Relaxed crystal structures

Nb3SI7 (C2/m), relaxed in r2SCAN+D4:
{"group": "C2/m", "cell": {"a": 7.934, "b": 12.551, "c": 15.807, "beta": 100.05}, "sites": [["Nb", "4i", 0.0824, 0, 0.1382], ["Nb", "8j", 0.1452, 0.1101, 0.2916], ["S", "4i", 0.1036, 0, 0.7565], ["I", "4i", 0.231, 0, 0.4498], ["I", "4i", 0.2367, 0, 0.9811], ["I", "4i", 0.4191, 0, 0.2346], ["I", "8j", 0.0943, 0.2268, 0.1366], ["I", "8j", 0.096, 0.2312, 0.6287]]}

Nb3TeI7 (P63mc), relaxed in r2SCAN+D4:
{"group": "P6_3mc", "cell": {"a": 7.688, "c": 14.118}, "sites": [["Nb", "6c", 0.1319, 0.8681, 0.25], ["Te", "2a", 0, 0, 0.3963], ["I", "6c", 0.5013, 0.4987, 0.3598], ["I", "2b", "1/3", "2/3", 0.1451], ["I", "6c", 0.8314, 0.1686, 0.12]]}

NbI4 (Cmc21), relaxed in r2SCAN+D4:
{"group": "Cmc2_1", "cell": {"a": 7.753, "b": 14.284, "c": 13.58}, "sites": [["Nb", "8b", 0.2135, 0.083, 0.25], ["I", "4a", 0, 0.1774, 0.3797], ["I", "4a", 0, 0.9902, 0.1198], ["I", "4a", 0, 0.6635, 0.3624], ["I", "4a", 0, 0.5034, 0.1374], ["I", "8b", 0.2454, 0.9317, 0.3682], ["I", "8b", 0.2442, 0.2341, 0.1301]]}

NbSI2 (C2), relaxed in r2SCAN+D4:
{"group": "C2", "cell": {"a": 14.596, "b": 4.847, "c": 7.569, "beta": 105.81}, "sites": [["Nb", "4c", -0.0006, 0.045, 0.2109], ["S", "4c", -0.001, 0.4936, 0.2282], ["I", "4c", 0.1601, 0.976, 0.086], ["I", "4c", 0.1341, 0.9669, 0.5693]]}

NbSI2 (P1), relaxed in r2SCAN+D4:
{"group": "P1", "cell": {"a": 7.559, "b": 10.232, "c": 10.24, "alpha": 89.85, "beta": 78.81, "gamma": 78.8}, "sites": [["Nb", "1a", 0, 0, 0], ["Nb", "1a", 0.0039, 0.3234, 0.6563], ["Nb", "1a", 0.4093, 0.6929, 0.3585], ["Nb", "1a", 0.422, 0.001, 0.0005], ["Nb", "1a", 0.4257, 0.3241, 0.6572], ["Nb", "1a", 0.9873, 0.6923, 0.3577], ["S", "1a", 0.4192, 0.8579, 0.2232], ["S", "1a", 0.4362, 0.4888, 0.5228], ["S", "1a", 0.4551, 0.1192, 0.8228], ["S", "1a", 0.9615, 0.857, 0.2223], ["S", "1a", 0.9794, 0.4877, 0.5212], ["S", "1a", 0.9971, 0.1181, 0.8221], ["I", "1a", 0.1144, 0.8094, 0.5558], ["I", "1a", 0.1241, 0.1733, 0.152], ["I", "1a", 0.1298, 0.445, 0.8527], ["I", "1a", 0.2855, 0.5235, 0.2013], ["I", "1a", 0.293, 0.793, 0.9019], ["I", "1a", 0.3015, 0.1542, 0.5012], ["I", "1a", 0.63, 0.7835, 0.5297], ["I", "1a", 0.6395, 0.14, 0.1361], ["I", "1a", 0.6463, 0.4172, 0.827], ["I", "1a", 0.7697, 0.5422, 0.2336], ["I", "1a", 0.7765, 0.8218, 0.9263], ["I", "1a", 0.7863, 0.1747, 0.5314]]}

NbSI2 (P1), relaxed in r2SCAN+rVV10:
{"group": "P1", "cell": {"a": 7.542, "b": 10.13, "c": 10.138, "alpha": 90.57, "beta": 78.77, "gamma": 78.76}, "sites": [["Nb", "1a", 0, 0, 0], ["Nb", "1a", 0.0039, 0.3229, 0.6557], ["Nb", "1a", 0.4088, 0.6944, 0.3598], ["Nb", "1a", 0.422, 0.0012, 0.0004], ["Nb", "1a", 0.4258, 0.3236, 0.6568], ["Nb", "1a", 0.9866, 0.6938, 0.3589], ["S", "1a", 0.4184, 0.8614, 0.2248], ["S", "1a", 0.436, 0.4903, 0.5228], ["S", "1a", 0.4566, 0.1174, 0.8198], ["S", "1a", 0.9598, 0.8606, 0.224], ["S", "1a", 0.9789, 0.4888, 0.5208], ["S", "1a", 0.9978, 0.1164, 0.8193], ["I", "1a", 0.1128, 0.8124, 0.5602], ["I", "1a", 0.1231, 0.1781, 0.1522], ["I", "1a", 0.1286, 0.4461, 0.8556], ["I", "1a", 0.2863, 0.5233, 0.1988], ["I", "1a", 0.2938, 0.7894, 0.9016], ["I", "1a", 0.3027, 0.1523, 0.4967], ["I", "1a", 0.6287, 0.7867, 0.5337], ["I", "1a", 0.6388, 0.1447, 0.1362], ["I", "1a", 0.6458, 0.4185, 0.8293], ["I", "1a", 0.7698, 0.5421, 0.2313], ["I", "1a", 0.777, 0.8188, 0.9258], ["I", "1a", 0.7872, 0.1732, 0.5266]]}

NbSI3 (C2), relaxed in r2SCAN+D4:
{"group": "C2", "cell": {"a": 14.039, "b": 4.912, "c": 12.203, "beta": 119.36}, "sites": [["Nb", "4c", 0.1277, 0.05, 0.1996], ["S", "4c", 0.1197, 0.4878, 0.1875], ["I", "4c", 0.1069, 0.9598, 0.952], ["I", "4c", 0.3423, 0.9653, 0.2939], ["I", "4c", 0.1103, 0.9666, 0.4054]]}

NbSI3 (Pna21), relaxed in r2SCAN+D4:
{"group": "Pna2_1", "cell": {"a": 7.942, "b": 21.151, "c": 4.756}, "sites": [["Nb", "4a", 0.638, 0.3478, 0.05], ["S", "4a", 0.669, 0.3388, 0.5021], ["I", "4a", 0.5177, 0.2264, 0.9554], ["I", "4a", 0.8603, 0.4431, 0.9613], ["I", "4a", 0.3574, 0.4119, 1.0164]]}

NbSe2I2 (C2/m), relaxed in r2SCAN+D4:
{"group": "C2/m", "cell": {"a": 7.2, "b": 12.09, "c": 7.54, "beta": 109.81}, "sites": [["Nb", "4g", 0, 0.1211, 0], ["Se", "4i", 0.3192, 0, 0.1228], ["Se", "4i", 0.1254, 0, 0.3087], ["I", "8j", 0.265, 0.2967, 0.2334]]}

NbSI3 (C2), relaxed in r2SCAN+rVV10:
{"group": "C2", "cell": {"a": 13.781, "b": 4.887, "c": 12.036, "beta": 118.97}, "sites": [["Nb", "4c", 0.1285, 0.05, 0.2005], ["S", "4c", 0.1203, 0.4909, 0.1884], ["I", "4c", 0.1093, 0.9607, 0.9509], ["I", "4c", 0.3465, 0.9658, 0.2957], ["I", "4c", 0.1118, 0.9672, 0.41]]}

Nb2S3I4 (C2), relaxed in r2SCAN+D4:
{"group": "C2", "cell": {"a": 16.764, "b": 5.048, "c": 7.947, "beta": 93.14}, "sites": [["Nb", "4c", 0.9402, 0.05, 0.2367], ["S", "4c", 0.9432, 0.4741, 0.2215], ["S", "2b", 0, 0.9397, 0.5], ["I", "4c", 0.099, 0.9516, 0.1193], ["I", "4c", 0.7871, 0.9582, 0.2981]]}

Nb3I8 (P3m1), relaxed in r2SCAN+D4:
{"group": "P3m1", "cell": {"a": 7.653, "c": 7.268}, "sites": [["Nb", "3d", 0.1304, 0.8696, 0.5], ["I", "1a", 0, 0, 0.7926], ["I", "3d", 0.5022, 0.4978, 0.7126], ["I", "1b", "1/3", "2/3", 0.2969], ["I", "3d", 0.8329, 0.1671, 0.2396]]}
